Relaxed surfaces of MgSbNa (P4/nmm)

Miller indices refer to the conventional cell with roughly a = 4.6 Å, c = 7.6 Å. A slab's termination, or an adsorbate's site, needn't be the most stable one. Unless it was free, the lattice is the bulk crystal's, which may come from another functional.

A (001) slab (4 Mg, 4 Na and 4 Sb atoms), relaxed in r2SCAN:
12
Lattice="4.6454 0 0 0 4.6454 0 0 0 27.9262" pbc="T T F"
Na 3.484 3.484 7.57
Sb 1.161 1.161 8.41
Mg 3.484 1.161 10.159
Mg 1.161 3.484 10.159
Sb 3.484 3.484 11.867
Na 1.161 1.161 12.883
Na 3.484 3.484 15.043
Sb 1.161 1.161 16.059
Mg 3.484 1.161 17.767
Mg 1.161 3.484 17.767
Sb 3.484 3.484 19.516
Na 1.161 1.161 20.356
